Relaxed structures from a DFT study of these cases:
- rutile TiO2 with 1 Al for Ti and 1 P for Ti in 8 formula units; lowest arrangement found, stress-free
- anatase TiO2 with 1 Al for Ti and 1 P for Ti in 8 formula units; lowest arrangement found, stress-free
- α-PbO2-type TiO2 with 1 Al for Ti and 1 P for Ti in 8 formula units; lowest arrangement found, stress-free
- brookite TiO2 with 1 Al for Ti and 1 P for Ti in 8 formula units; lowest arrangement found, stress-free

They can include metastable forms, forms that only their symmetry keeps from distorting, and reference structures, such as a clean host or a free molecule. Many lattices were held, and may come from another functional. Learned potentials proposed many of the starting structures, and made any amorphous part.

A crystal, started in the rutile structure (1 Al, 16 O, 1 P and 6 Ti atoms), loosely relaxed in PBEsol with the lattice free:
24
Lattice="4.5938 4.6646 -0.0329 4.5487 -4.6192 0.1143 -4.6239 0.0723 -5.8695" pbc="T T T"
O -3.068 1.527 -5.859
O -1.502 -1.102 -5.764
O 1.311 1.786 -5.768
O -1.243 3.393 -5.848
O 0.896 -0.704 -4.364
O -0.876 1.08 -4.318
Ti 2.076 2.614 -4.301
Ti 2.465 -1.99 -4.238
O 3.725 1.291 -4.246
O 5.263 -0.457 -3.911
P 4.663 0.765 -3.099
Ti -0.056 0.101 -2.961
O 1.388 1.634 -2.903
O 3.2 3.448 -2.891
O 1.302 -3.003 -2.798
O 3.077 -1.376 -2.746
O 3.857 0.877 -1.762
O 0.913 -0.727 -1.431
Ti 2.269 2.497 -1.396
Al 2.259 -2.124 -1.294
O 3.632 -3.534 -1.246
O 5.642 -0.806 -1.15
Ti 4.607 -4.41 -0.017
Ti 4.538 0.036 0.021

A crystal, started in the rutile structure (1 Al, 16 O, 1 P and 6 Ti atoms), loosely relaxed in PBEsol with the lattice free:
24
Lattice="4.5759 4.6425 0.0253 4.5677 -4.6342 -0.1357 -4.5006 -0.1081 -5.7788" pbc="T T T"
Ti 0.167 -0.151 -5.675
Ti 4.665 0.016 -5.682
O -3.021 1.229 -5.681
O -1.199 3.039 -5.665
O 1.092 -1.08 -4.586
Al 2.346 -2.408 -4.402
O 3.672 0.875 -4.436
Ti 2.379 2.407 -4.393
O 0.921 3.71 -4.224
O -0.75 0.699 -3.942
O 1.372 -3.21 -2.977
O 3.165 -1.432 -2.979
O 3.1 3.073 -2.876
Ti 4.49 -0.083 -2.808
O 1.279 1.447 -2.813
P 0.04 0.563 -2.59
O 0.651 -0.677 -1.795
O 3.664 -3.578 -1.573
Ti 2.025 -2.214 -1.627
O 5.495 -0.895 -1.456
O 3.659 0.888 -1.51
Ti 2.444 2.383 -1.316
O 3.062 -1.265 -0.066
O 5.847 1.565 -0.075

A crystal, started in the rutile structure (1 Al, 16 O, 1 P and 6 Ti atoms), relaxed in PBEsol with the lattice free:
24
Lattice="4.6108 4.5509 0.118 4.6415 -4.5818 0.0192 -4.7148 -0.0483 -5.9217" pbc="T T T"
O -3.293 1.246 -5.883
O -1.355 -1.379 -5.698
Ti 4.424 -0.097 -5.725
Ti 2.232 -2.399 -4.591
O 0.982 -0.903 -4.432
O -0.866 0.937 -4.433
O 3.55 0.668 -4.307
Ti 2.277 2.319 -4.293
O 0.727 3.477 -4.315
Ti -0.032 0.109 -2.954
O 1.23 -3.255 -2.935
O 3.152 3.105 -2.892
O 1.409 1.294 -2.84
Ti 4.42 -0.258 -2.744
O 2.968 -1.714 -2.577
P 1.736 -2.326 -1.769
O 0.848 -1.081 -1.544
Al 2.303 2.187 -1.475
O 3.865 -3.833 -1.431
O 5.496 -1.036 -1.447
O 3.668 0.788 -1.425
O 6.235 1.454 -0.312
O 3.182 3.084 -0.047
Ti 4.655 -0.135 0.064

A crystal, started in the rutile structure (1 Al, 16 O, 1 P and 6 Ti atoms), relaxed in r2SCAN+rVV10 with the lattice free:
24
Lattice="4.6006 4.5371 0.1217 4.6323 -4.5689 0.0214 -4.7085 -0.0485 -5.9353" pbc="T T T"
O -1.354 -1.372 -5.711
Ti 4.407 -0.101 -5.739
Ti 2.217 -2.399 -4.601
O 0.98 -0.899 -4.439
O -0.868 0.94 -4.437
O 3.538 0.664 -4.313
Ti 2.277 2.309 -4.296
O 0.722 3.463 -4.32
Ti -0.036 0.109 -2.958
O 1.228 -3.241 -2.934
O 3.145 3.094 -2.889
O 1.407 1.29 -2.839
Ti 4.407 -0.265 -2.746
O 2.959 -1.709 -2.567
P 1.73 -2.318 -1.772
O 0.847 -1.082 -1.547
Al 2.297 2.179 -1.476
O 3.855 -3.82 -1.431
O 5.488 -1.036 -1.445
O 3.659 0.789 -1.425
O 6.222 1.453 -0.319
O 3.171 3.071 -0.05
O 1.42 1.289 0.03
Ti 4.648 -0.129 0.062

A crystal, started in the rutile structure (1 Al, 16 O, 1 P and 6 Ti atoms), relaxed in LDA with the lattice free:
24
Lattice="4.5544 4.5026 0.1083 4.5864 -4.5349 0.0174 -4.6514 -0.0424 -5.8682" pbc="T T T"
O -3.251 1.237 -5.834
O -1.346 -1.364 -5.666
Ti 4.383 -0.084 -5.697
Ti 2.215 -2.36 -4.546
O 0.974 -0.891 -4.389
O -0.856 0.934 -4.399
O 3.507 0.667 -4.273
Ti 2.253 2.276 -4.27
O 0.718 3.439 -4.281
O 1.228 -3.224 -2.902
Ti -0.042 0.096 -2.937
O 3.129 3.074 -2.877
O 1.391 1.279 -2.819
Ti 4.38 -0.256 -2.743
O 2.945 -1.683 -2.562
P 1.735 -2.303 -1.738
O 0.848 -1.062 -1.516
Al 2.28 2.164 -1.467
O 3.792 -3.782 -1.426
O 5.442 -1.027 -1.437
O 3.629 0.787 -1.414
O 6.146 1.429 -0.294
O 3.147 3.055 -0.055
Ti 4.597 -0.125 0.044

A crystal, started in the columbite structure (1 Al, 16 O, 1 P and 6 Ti atoms), loosely relaxed in PBEsol with the lattice free:
24
Lattice="-0.0351 -0.0109 4.7966 4.4753 5.3828 -0.0447 -4.4555 5.3664 0.0202" pbc="T T T"
O -1.01 4.781 0.382
O 3.52 4.886 0.399
O -1.2 7.515 0.378
O -1.038 1.964 0.495
P 0.006 0.824 1.204
Ti -2.141 3.649 1.237
Al 2.234 3.571 1.152
Ti 0.016 6.347 1.193
O 1.051 1.95 1.926
O 1.057 4.755 1.968
O -3.49 4.87 1.996
O 1.245 7.479 2.014
O 3.538 6.048 2.577
O -1.2 3.331 2.833
O -1.035 6.05 2.79
O -1.279 8.699 2.755
Ti 0.111 4.503 3.54
Ti -2.328 7.119 3.595
Ti 2.323 7.128 3.574
Ti -0.047 9.751 3.592
O 1.227 3.356 4.4
O 1.057 6.046 4.396
O 1.265 8.681 4.381
O -3.543 6.04 4.607

A crystal, started in the columbite structure (AlTi6PO16), loosely relaxed in PBEsol with the lattice free:
{"group": "C2", "cell": {"a": 8.908, "b": 10.726, "c": 4.817, "beta": 90.9}, "sites": [["Al", "2a", 0, 0.0817, 0], ["O", "4c", 0.1038, 0.5631, 0.7063], ["O", "4c", 0.1084, 0.4545, 0.1606], ["O", "4c", 0.1151, 0.9463, 0.168], ["O", "4c", 0.1156, 0.0636, 0.6769], ["O", "4c", 0.1177, 0.684, 0.1484], ["O", "4c", 0.1344, 0.1936, 0.1682], ["O", "4c", 0.1373, 0.8108, 0.6599], ["O", "4c", 0.141, 0.3084, 0.6656], ["P", "2a", 0, 0.5789, 0], ["Ti", "2b", 0, 0.4126, 0.5], ["Ti", "2b", 0, 0.9227, 0.5], ["Ti", "4c", 0.2422, 0.8312, 0.9981], ["Ti", "4c", 0.2481, 0.1599, 0.4871]]}

A crystal, started in the columbite structure (1 Al, 16 O, 1 P and 6 Ti atoms), loosely relaxed in PBEsol with the lattice free:
24
Lattice="-0.0352 0.0015 4.884 4.574 5.5307 -0.0309 -4.5607 5.5197 0.0343" pbc="T T T"
O -1.277 1.995 0.438
O 3.481 4.803 0.418
O -1.097 4.672 0.492
O -1.122 7.546 0.565
P 0.39 7.471 0.603
Ti 0.078 0.754 1.194
Ti 2.188 3.758 1.308
Ti -2.25 3.789 1.388
O 1.091 7.585 1.96
O 1.204 2.008 2.087
O -3.606 4.782 2.217
O 1.054 4.748 2.278
O 3.471 6.047 2.866
O -1.323 3.293 2.965
O -1.272 8.837 2.974
O -1.226 6.029 3.164
Ti -0.138 4.705 3.697
Ti 2.488 7.266 3.678
Ti -2.345 7.42 3.651
Al -0.144 10.132 3.718
O 1.203 3.335 4.634
O -3.6 6.009 4.581
O 0.935 6.302 4.631
O 0.974 8.731 4.676

A crystal, started in the columbite structure (AlTi6PO16), relaxed in PBEsol with the lattice free:
{"group": "C2", "cell": {"a": 8.919, "b": 10.727, "c": 4.801, "beta": 90.92}, "sites": [["Al", "2a", 0, 0.568, 0], ["O", "4c", 0.1042, 0.9334, 0.2064], ["O", "4c", 0.1083, 0.0415, 0.6615], ["O", "4c", 0.1122, 0.5537, 0.6756], ["O", "4c", 0.1174, 0.8135, 0.6481], ["O", "4c", 0.1182, 0.4365, 0.1692], ["O", "4c", 0.1326, 0.6839, 0.1565], ["O", "4c", 0.1387, 0.3009, 0.6739], ["O", "4c", 0.1413, 0.1888, 0.1703], ["P", "2b", 0, 0.9199, 0.5], ["Ti", "2a", 0, 0.0887, 0], ["Ti", "2b", 0, 0.4052, 0.5], ["Ti", "4c", 0.2336, 0.6571, 0.4871], ["Ti", "4c", 0.2402, 0.8325, 0.9978]]}

A crystal, started in the columbite structure (AlTi6PO16), loosely relaxed in r2SCAN+rVV10 with the lattice free:
{"group": "C2", "cell": {"a": 8.904, "b": 10.721, "c": 4.798, "beta": 90.93}, "sites": [["Al", "2a", 0, 0.5682, 0], ["O", "4c", 0.1041, 0.9338, 0.2073], ["O", "4c", 0.1085, 0.0414, 0.6613], ["O", "4c", 0.1122, 0.5532, 0.677], ["O", "4c", 0.1168, 0.8139, 0.6477], ["O", "4c", 0.1184, 0.4371, 0.1689], ["O", "4c", 0.1318, 0.6838, 0.1563], ["O", "4c", 0.1384, 0.3003, 0.6743], ["O", "4c", 0.1412, 0.1891, 0.171], ["P", "2b", 0, 0.9195, 0.5], ["Ti", "2a", 0, 0.0887, 0], ["Ti", "2b", 0, 0.4053, 0.5], ["Ti", "4c", 0.2335, 0.6564, 0.4866], ["Ti", "4c", 0.2402, 0.8326, 0.9979]]}

A crystal, started in the columbite structure (AlTi6PO16), loosely relaxed in LDA with the lattice free:
{"group": "C2", "cell": {"a": 8.852, "b": 10.626, "c": 4.767, "beta": 90.92}, "sites": [["Al", "2a", 0, 0.568, 0], ["O", "4c", 0.1041, 0.9335, 0.2058], ["O", "4c", 0.1084, 0.0414, 0.6613], ["O", "4c", 0.1123, 0.5534, 0.6759], ["O", "4c", 0.1176, 0.813, 0.6474], ["O", "4c", 0.1182, 0.4369, 0.1697], ["O", "4c", 0.1321, 0.6844, 0.1556], ["O", "4c", 0.1387, 0.3005, 0.6746], ["O", "4c", 0.1415, 0.1889, 0.1711], ["P", "2b", 0, 0.9199, 0.5], ["Ti", "2a", 0, 0.0887, 0], ["Ti", "2b", 0, 0.4054, 0.5], ["Ti", "4c", 0.2338, 0.6573, 0.4866], ["Ti", "4c", 0.2399, 0.8325, 0.9971]]}

A crystal, started in the brookite structure (1 Al, 16 O, 1 P and 6 Ti atoms), loosely relaxed in PBEsol with the lattice free:
24
Lattice="-0.0692 0.0455 5.1006 -0.445 5.4853 0.0478 -9.3233 0.7596 0.1246" pbc="T T T"
O -7.256 2.426 0.225
O -7.148 5.228 0.243
O -2.511 4.253 0.265
O -0.176 0.39 0.728
P -1.73 0.171 0.763
Ti -3.755 2.873 0.835
O -5.066 4.077 1.061
O -9.5 3.769 1.605
O -4.675 1.374 1.69
Ti -8.153 2.541 1.841
Ti -6.286 5.447 1.912
O -2.223 0.331 2.201
O -2.823 2.77 2.558
O -7.23 0.948 2.721
O -7.016 3.734 2.783
Ti -1.03 2.831 3.029
Al -3.618 1.207 3.265
O -9.237 2.183 3.498
O -5.143 5.222 3.594
O -9.654 4.953 4.053
O -4.697 2.487 4.297
Ti -8.159 0.843 4.387
Ti -6.065 3.815 4.419
O -2.498 1.29 4.907

A crystal, started in the brookite structure (1 Al, 16 O, 1 P and 6 Ti atoms), relaxed in PBEsol with the lattice free:
24
Lattice="-0.0413 0.0067 5.1886 0.1804 5.3088 0.0065 -9.0714 -0.3036 0.0733" pbc="T T T"
O -6.733 1.081 0.627
Al -3.345 2.278 0.809
Ti -1.086 4.846 0.786
O -0.051 0.979 1.032
O -4.196 3.835 1.153
Ti -5.445 4.923 1.634
O -4.453 1.085 1.818
O 0.021 3.584 1.772
Ti -7.892 1.772 2.003
O -2.412 2.205 2.517
O -1.994 4.874 2.541
O -6.323 3.102 2.749
O -7.042 0.341 2.976
Ti -3.35 0.748 3.342
Ti -1.169 3.298 3.426
O -4.587 4.621 3.594
O -8.868 1.711 3.757
P -5.496 3.418 4.02
O -4.606 2.219 4.427
O -0.048 4.625 4.383
Ti -7.964 0.292 4.59
O -2.634 0.776 5.11
O -2.034 3.333 5.089
O -6.467 3.948 5.129

A crystal, started in the brookite structure (1 Al, 16 O, 1 P and 6 Ti atoms), loosely relaxed in r2SCAN+rVV10 with the lattice free:
24
Lattice="-0.0323 0.0078 5.1818 0.176 5.3024 0.0079 -9.0563 -0.2962 0.0574" pbc="T T T"
O -6.715 1.093 0.595
Al -3.34 2.282 0.806
Ti -1.09 4.855 0.788
O -0.048 0.985 1.026
O -4.187 3.831 1.156
Ti -5.435 4.925 1.618
O -4.445 1.093 1.808
O 0.031 3.591 1.766
Ti -7.866 1.794 1.978
O -2.404 2.201 2.505
O -1.996 4.867 2.542
O -6.31 3.086 2.75
O -7.029 0.338 2.943
Ti -3.345 0.752 3.337
Ti -1.163 3.292 3.426
O -4.587 4.609 3.595
O -8.844 1.718 3.732
P -5.486 3.408 4.01
O -4.592 2.223 4.418
O -0.047 4.622 4.375
Ti -7.94 0.295 4.561
O -2.623 0.784 5.104
O -2.032 3.331 5.085
O -6.451 3.935 5.114

A crystal, started in the brookite structure (1 Al, 16 O, 1 P and 6 Ti atoms), loosely relaxed in LDA with the lattice free:
24
Lattice="-0.0322 0.0057 5.138 0.1736 5.2602 0.0057 -8.9872 -0.292 0.0574" pbc="T T T"
O -6.651 1.084 0.604
Al -3.312 2.262 0.802
Ti -1.083 4.813 0.778
O -0.039 0.975 1.014
O -4.166 3.805 1.126
Ti -5.413 4.891 1.605
O 0.028 3.555 1.745
O -4.416 1.084 1.795
Ti -7.797 1.787 1.971
O -2.387 2.183 2.487
O -1.982 4.828 2.51
O -6.27 3.066 2.713
O -6.968 0.334 2.928
Ti -3.329 0.742 3.313
Ti -1.154 3.27 3.389
O -4.546 4.577 3.55
O -8.769 1.712 3.701
P -5.446 3.381 3.98
O -0.046 4.585 4.327
O -4.556 2.188 4.377
Ti -7.884 0.298 4.536
O -2.01 3.297 5.041
O -2.601 0.765 5.064
O -6.418 3.914 5.078
